Relaxed structures from a DFT study of SiCl2OCH(CH2N(CH3)2)(CH3) adsorbed on Si-terminated NiSi2(111)

They can include metastable forms and reference structures, such as a clean host or a free molecule. Learned potentials proposed many of the starting structures, and made any amorphous part.

A slab (C5Cl2H12NNi48OSi97), relaxed in rev-vdW-DF2 with the first 72 atoms held:
166
Lattice="13.3188 0 0 -6.6594 11.5344 0 0 0 30" pbc="T T F"
Si 2.22 0 6
Si 8.879 0 6
Si -1.11 1.922 6
Si 5.549 1.922 6
Si 2.22 3.845 6
Si 8.879 3.845 6
Si -1.11 5.767 6
Si 5.55 5.767 6
Si -4.44 7.69 6
Si 2.22 7.69 6
Si -1.11 9.612 6
Si 5.55 9.612 6
Ni 4.44 0 6.785
Ni 11.099 0 6.785
Ni 1.11 1.922 6.785
Ni 7.769 1.922 6.785
Ni -2.22 3.845 6.785
Ni 4.44 3.845 6.785
Ni 1.11 5.767 6.785
Ni 7.769 5.767 6.785
Ni -2.22 7.69 6.785
Ni 4.44 7.69 6.785
Ni -5.549 9.612 6.785
Ni 1.11 9.612 6.785
Si 0 0 7.57
Si 6.659 0 7.57
Si 3.33 1.922 7.57
Si 9.989 1.922 7.57
Si 0 3.845 7.57
Si 6.659 3.845 7.57
Si -3.33 5.767 7.57
Si 3.33 5.767 7.57
Si 0 7.69 7.57
Si 6.659 7.69 7.57
Si -3.33 9.612 7.57
Si 3.33 9.612 7.57
Si 4.44 0 9.139
Si 11.099 0 9.139
Si 1.11 1.922 9.139
Si 7.769 1.922 9.139
Si -2.22 3.845 9.139
Si 4.44 3.845 9.139
Si 1.11 5.767 9.139
Si 7.769 5.767 9.139
Si -2.22 7.69 9.139
Si 4.44 7.69 9.139
Si -5.549 9.612 9.139
Si 1.11 9.612 9.139
Ni 0 0 9.924
Ni 6.659 0 9.924
Ni 3.33 1.922 9.924
Ni 9.989 1.922 9.924
Ni 0 3.845 9.924
Ni 6.659 3.845 9.924
Ni -3.33 5.767 9.924
Ni 3.33 5.767 9.924
Ni 0 7.69 9.924
Ni 6.659 7.69 9.924
Ni -3.33 9.612 9.924
Ni 3.33 9.612 9.924
Si 2.22 0 10.709
Si 8.879 0 10.709
Si -1.11 1.922 10.709
Si 5.549 1.922 10.709
Si 2.22 3.845 10.709
Si 8.879 3.845 10.709
Si -1.11 5.767 10.709
Si 5.55 5.767 10.709
Si -4.44 7.69 10.709
Si 2.22 7.69 10.709
Si -1.11 9.612 10.709
Si 5.55 9.612 10.709
Si 0.005 0.005 12.279
Si 6.659 0.015 12.281
Si 3.332 1.934 12.282
Si 9.991 1.933 12.272
Si 0.008 3.855 12.28
Si 6.664 3.857 12.277
Si -3.321 5.778 12.274
Si 3.336 5.774 12.282
Si 0.011 7.696 12.273
Si 6.666 7.699 12.278
Si -3.326 9.621 12.278
Si 3.333 9.618 12.275
Ni 2.222 0.007 13.071
Ni 8.882 0.008 13.06
Ni -1.108 1.928 13.06
Ni 5.547 1.942 13.075
Ni 2.223 3.853 13.067
Ni 8.887 3.857 13.063
Ni -1.102 5.778 13.072
Ni 5.558 5.776 13.061
Ni -4.431 7.691 13.069
Ni 2.226 7.697 13.069
Ni -1.103 9.613 13.055
Ni 5.548 9.615 13.069
Si 4.446 0.002 13.832
Si 11.1 0.004 13.846
Si 1.113 1.929 13.849
Si 7.769 1.931 13.847
Si -2.218 3.849 13.844
Si 4.438 3.864 13.878
Si 1.119 5.773 13.875
Si 7.767 5.771 13.859
Si -2.216 7.695 13.855
Si 4.442 7.687 13.865
Si -5.55 9.611 13.852
Si 1.112 9.614 13.851
Si 8.88 0.014 15.433
Si -1.103 1.925 15.431
Si 8.875 3.856 15.438
Si -1.097 5.782 15.446
Si -4.433 7.699 15.449
Si -1.103 9.61 15.43
Si 5.551 9.611 15.446
Si 2.222 -0.001 15.467
Si 5.545 1.946 15.468
Si 2.223 3.862 15.468
Si 5.558 5.771 15.451
Si 2.223 7.698 15.46
Ni -2.223 3.852 16.149
Ni -2.205 11.527 16.117
Ni 11.107 0.013 16.154
Ni 1.117 1.934 16.151
Ni 7.77 1.934 16.156
Ni 4.431 3.88 16.187
Ni 1.127 5.782 16.201
Ni 7.772 5.774 16.172
Ni -2.212 7.695 16.168
Ni 4.437 7.678 16.174
Ni 1.114 9.62 16.16
Ni 7.767 9.613 16.163
Si 0.011 0.017 16.908
Si 6.654 0.002 16.884
Si 3.355 1.913 16.928
Si 9.984 1.932 16.885
Si -0.016 3.849 16.85
Si 6.654 3.85 16.914
Si -3.327 5.774 16.89
Si 0.007 7.7 16.91
Si 6.659 7.7 16.897
Si -3.32 9.627 16.908
Si 3.334 9.637 16.864
Si 3.328 5.781 17.039
H 1.884 3.678 18.529
H 2.302 7.815 19.106
H 4.088 7.959 19.114
N 3.357 5.971 19.197
H 5.462 6.11 19.177
Si 3.564 1.681 19.267
H 4.833 4.45 19.419
C 3.233 7.415 19.531
C 1.981 3.818 19.623
H 1.312 5.831 19.598
C 4.688 5.503 19.669
Cl 5.522 1.448 19.905
C 2.223 5.29 19.899
Cl 2.506 0.028 19.964
H -0.165 3.976 19.957
H 0.483 2.322 20.063
O 3.082 3.027 20.1
C 0.69 3.375 20.301
H 3.218 7.535 20.627
H 4.756 5.632 20.762
H 2.373 5.436 20.985
H 0.784 3.474 21.393

A slab (C5Cl2H12NNi48OSi97), relaxed in rev-vdW-DF2 with the first 72 atoms held:
166
Lattice="13.3188 0 0 -6.6594 11.5344 0 0 0 30" pbc="T T F"
Si 2.22 0 6
Si 8.879 0 6
Si -1.11 1.922 6
Si 5.549 1.922 6
Si 2.22 3.845 6
Si 8.879 3.845 6
Si -1.11 5.767 6
Si 5.55 5.767 6
Si -4.44 7.69 6
Si 2.22 7.69 6
Si -1.11 9.612 6
Si 5.55 9.612 6
Ni 4.44 0 6.785
Ni 11.099 0 6.785
Ni 1.11 1.922 6.785
Ni 7.769 1.922 6.785
Ni -2.22 3.845 6.785
Ni 4.44 3.845 6.785
Ni 1.11 5.767 6.785
Ni 7.769 5.767 6.785
Ni -2.22 7.69 6.785
Ni 4.44 7.69 6.785
Ni -5.549 9.612 6.785
Ni 1.11 9.612 6.785
Si 0 0 7.57
Si 6.659 0 7.57
Si 3.33 1.922 7.57
Si 9.989 1.922 7.57
Si 0 3.845 7.57
Si 6.659 3.845 7.57
Si -3.33 5.767 7.57
Si 3.33 5.767 7.57
Si 0 7.69 7.57
Si 6.659 7.69 7.57
Si -3.33 9.612 7.57
Si 3.33 9.612 7.57
Si 4.44 0 9.139
Si 11.099 0 9.139
Si 1.11 1.922 9.139
Si 7.769 1.922 9.139
Si -2.22 3.845 9.139
Si 4.44 3.845 9.139
Si 1.11 5.767 9.139
Si 7.769 5.767 9.139
Si -2.22 7.69 9.139
Si 4.44 7.69 9.139
Si -5.549 9.612 9.139
Si 1.11 9.612 9.139
Ni 0 0 9.924
Ni 6.659 0 9.924
Ni 3.33 1.922 9.924
Ni 9.989 1.922 9.924
Ni 0 3.845 9.924
Ni 6.659 3.845 9.924
Ni -3.33 5.767 9.924
Ni 3.33 5.767 9.924
Ni 0 7.69 9.924
Ni 6.659 7.69 9.924
Ni -3.33 9.612 9.924
Ni 3.33 9.612 9.924
Si 2.22 0 10.709
Si 8.879 0 10.709
Si -1.11 1.922 10.709
Si 5.549 1.922 10.709
Si 2.22 3.845 10.709
Si 8.879 3.845 10.709
Si -1.11 5.767 10.709
Si 5.55 5.767 10.709
Si -4.44 7.69 10.709
Si 2.22 7.69 10.709
Si -1.11 9.612 10.709
Si 5.55 9.612 10.709
Si 0.002 0.009 12.282
Si 6.665 0.01 12.274
Si 3.334 1.932 12.279
Si 9.995 1.93 12.28
Si 0.006 3.852 12.283
Si 6.663 3.856 12.271
Si -3.322 5.775 12.274
Si 3.335 5.777 12.278
Si 0.006 7.699 12.273
Si 6.662 7.701 12.279
Si -3.327 9.625 12.28
Si 3.336 9.618 12.28
Ni 2.219 0.014 13.069
Ni 8.885 0.004 13.069
Ni -1.108 1.927 13.064
Ni 5.558 1.933 13.063
Ni 2.227 3.853 13.062
Ni 8.879 3.855 13.063
Ni -1.103 5.78 13.064
Ni 5.555 5.771 13.067
Ni -4.434 7.693 13.058
Ni 2.219 7.694 13.072
Ni -1.103 9.62 13.062
Ni 5.551 9.619 13.075
Si 4.439 0.006 13.846
Si 7.771 1.926 13.845
Si -2.215 3.851 13.846
Si -5.546 9.617 13.843
Si 11.106 0.004 13.867
Si 1.108 1.933 13.868
Si 4.439 3.848 13.856
Si 1.113 5.767 13.863
Si 7.77 5.773 13.852
Si -2.218 7.696 13.851
Si 4.44 7.692 13.857
Si 1.112 9.614 13.854
Si 8.894 0.004 15.443
Si 5.547 1.931 15.438
Si 2.235 3.847 15.448
Si 8.884 3.857 15.435
Si -1.108 5.793 15.448
Si 5.552 5.779 15.447
Si -4.438 7.693 15.434
Si -1.099 9.621 15.437
Si 2.213 0.019 15.465
Si -1.11 1.934 15.467
Si 2.22 7.691 15.451
Si 5.555 9.619 15.477
Ni -2.21 3.866 16.149
Ni -5.54 9.614 16.133
Ni 4.442 0.007 16.153
Ni 11.118 0.015 16.183
Ni 1.102 1.946 16.17
Ni 7.767 1.929 16.152
Ni 4.444 3.851 16.169
Ni 1.111 5.762 16.175
Ni 7.772 5.775 16.164
Ni -2.216 7.703 16.164
Ni 4.438 7.694 16.166
Ni 1.121 9.622 16.165
Si 6.654 0.008 16.887
Si 3.328 1.921 16.905
Si 9.976 1.929 16.865
Si 0.003 3.867 16.946
Si 6.662 3.852 16.887
Si -3.327 5.773 16.893
Si 3.331 5.777 16.901
Si 0.005 7.701 16.901
Si 6.669 7.707 16.914
Si -3.333 9.617 16.875
Si 3.343 9.626 16.911
Si 0.03 0.002 16.998
H -1.137 2.045 18.465
N -0.094 3.802 19.02
H -1.465 5.419 19.116
H 1.587 2.505 19.161
H 1.954 4.258 19.181
C -1.134 2.757 19.307
H 11.216 3.274 19.285
H 0.254 5.862 19.355
Si -6.412 11.225 19.362
C 1.264 3.48 19.538
C -0.516 5.113 19.579
Cl -4.455 10.718 19.859
H 10.58 0.718 20.018
Cl 5.703 9.626 19.956
O 0.027 0.942 20.419
C -1.008 1.918 20.574
H 1.258 3.468 20.637
H -0.644 5.028 20.67
C 10.965 1.273 20.889
H 10.227 2.041 21.16
H -0.693 2.537 21.433
H 11.073 0.571 21.726

A slab (C5Cl2H12NNi48OSi97), relaxed in rev-vdW-DF2 with the first 72 atoms held:
166
Lattice="13.3188 0 0 -6.6594 11.5344 0 0 0 30" pbc="T T F"
Si 2.22 0 6
Si 8.879 0 6
Si -1.11 1.922 6
Si 5.549 1.922 6
Si 2.22 3.845 6
Si 8.879 3.845 6
Si -1.11 5.767 6
Si 5.55 5.767 6
Si -4.44 7.69 6
Si 2.22 7.69 6
Si -1.11 9.612 6
Si 5.55 9.612 6
Ni 4.44 0 6.785
Ni 11.099 0 6.785
Ni 1.11 1.922 6.785
Ni 7.769 1.922 6.785
Ni -2.22 3.845 6.785
Ni 4.44 3.845 6.785
Ni 1.11 5.767 6.785
Ni 7.769 5.767 6.785
Ni -2.22 7.69 6.785
Ni 4.44 7.69 6.785
Ni -5.549 9.612 6.785
Ni 1.11 9.612 6.785
Si 0 0 7.57
Si 6.659 0 7.57
Si 3.33 1.922 7.57
Si 9.989 1.922 7.57
Si 0 3.845 7.57
Si 6.659 3.845 7.57
Si -3.33 5.767 7.57
Si 3.33 5.767 7.57
Si 0 7.69 7.57
Si 6.659 7.69 7.57
Si -3.33 9.612 7.57
Si 3.33 9.612 7.57
Si 4.44 0 9.139
Si 11.099 0 9.139
Si 1.11 1.922 9.139
Si 7.769 1.922 9.139
Si -2.22 3.845 9.139
Si 4.44 3.845 9.139
Si 1.11 5.767 9.139
Si 7.769 5.767 9.139
Si -2.22 7.69 9.139
Si 4.44 7.69 9.139
Si -5.549 9.612 9.139
Si 1.11 9.612 9.139
Ni 0 0 9.924
Ni 6.659 0 9.924
Ni 3.33 1.922 9.924
Ni 9.989 1.922 9.924
Ni 0 3.845 9.924
Ni 6.659 3.845 9.924
Ni -3.33 5.767 9.924
Ni 3.33 5.767 9.924
Ni 0 7.69 9.924
Ni 6.659 7.69 9.924
Ni -3.33 9.612 9.924
Ni 3.33 9.612 9.924
Si 2.22 0 10.709
Si 8.879 0 10.709
Si -1.11 1.922 10.709
Si 5.549 1.922 10.709
Si 2.22 3.845 10.709
Si 8.879 3.845 10.709
Si -1.11 5.767 10.709
Si 5.55 5.767 10.709
Si -4.44 7.69 10.709
Si 2.22 7.69 10.709
Si -1.11 9.612 10.709
Si 5.55 9.612 10.709
Si 0.011 0.008 12.282
Si 6.655 0.008 12.274
Si 3.336 1.93 12.278
Si 9.991 1.934 12.277
Si 6.662 3.849 12.276
Si 0.006 3.857 12.278
Si -3.324 5.774 12.275
Si 3.342 5.783 12.271
Si 0.006 7.704 12.276
Si 6.668 7.696 12.278
Si -3.326 9.621 12.281
Si 3.343 9.624 12.28
Ni 2.228 0.008 13.07
Ni 8.872 0.01 13.054
Ni -1.107 1.932 13.064
Ni 5.551 1.926 13.079
Ni 2.231 3.863 13.052
Ni 8.876 3.853 13.069
Ni -1.104 5.782 13.066
Ni 5.558 5.767 13.07
Ni -4.434 7.691 13.061
Ni 2.229 7.702 13.062
Ni -1.107 9.618 13.07
Ni 5.569 9.618 13.078
Si 11.093 0.003 13.82
Si 1.12 1.933 13.821
Si -2.222 3.856 13.846
Si 1.117 5.775 13.842
Si 1.109 9.618 13.849
Si 7.768 1.926 13.859
Si 4.443 3.849 13.858
Si 7.775 5.777 13.863
Si -2.223 7.699 13.864
Si 4.449 7.69 13.852
Si -5.528 9.613 13.876
Si -2.218 11.532 13.882
Si 8.87 0.01 15.43
Si -1.12 1.943 15.448
Si 2.232 3.855 15.425
Si -1.109 5.779 15.44
Si 5.561 5.774 15.45
Si -4.435 7.692 15.45
Si 2.241 7.705 15.434
Si 2.236 0.005 15.475
Si 5.541 1.916 15.461
Si 8.881 3.848 15.451
Si -1.113 9.621 15.461
Si 5.563 9.602 15.465
Ni 11.077 0.003 16.102
Ni 1.117 1.944 16.104
Ni 1.125 5.772 16.148
Ni 7.766 1.927 16.169
Ni 4.443 3.849 16.17
Ni -2.22 3.861 16.158
Ni 7.774 5.774 16.177
Ni -2.225 7.707 16.174
Ni 4.451 7.691 16.167
Ni -5.512 9.609 16.183
Ni 1.114 9.621 16.157
Ni -2.219 11.524 16.214
Si 13.292 0.019 16.82
Si 0.027 7.686 16.839
Si 6.666 0.002 16.906
Si 3.312 1.93 16.912
Si 9.996 1.92 16.908
Si 0.013 3.849 16.887
Si 6.663 3.852 16.896
Si -3.32 5.778 16.897
Si 3.34 5.777 16.886
Si 6.677 7.709 16.927
Si 3.34 9.63 16.903
Si -3.313 9.622 17.063
H -1.737 7.795 19.017
Si 0.072 0.182 19.124
H -0.888 9.368 19.12
H -4.042 7.647 19.316
N -2.994 9.466 19.339
O 1.691 0.104 19.355
H -2.334 11.463 19.352
C -1.708 8.762 19.531
H -5.058 9.07 19.662
C -4.084 8.609 19.849
Cl -0.723 1.91 19.969
C -2.866 10.782 20.04
Cl 5.818 10.156 20.169
H 3.318 1.916 20.457
C -4.151 11.443 20.507
H -1.532 8.597 20.609
H -3.957 8.42 20.93
H -2.229 10.634 20.93
C 2.82 1.244 21.173
H -4.683 10.786 21.221
H 1.892 1.724 21.51
H 3.476 1.102 22.044
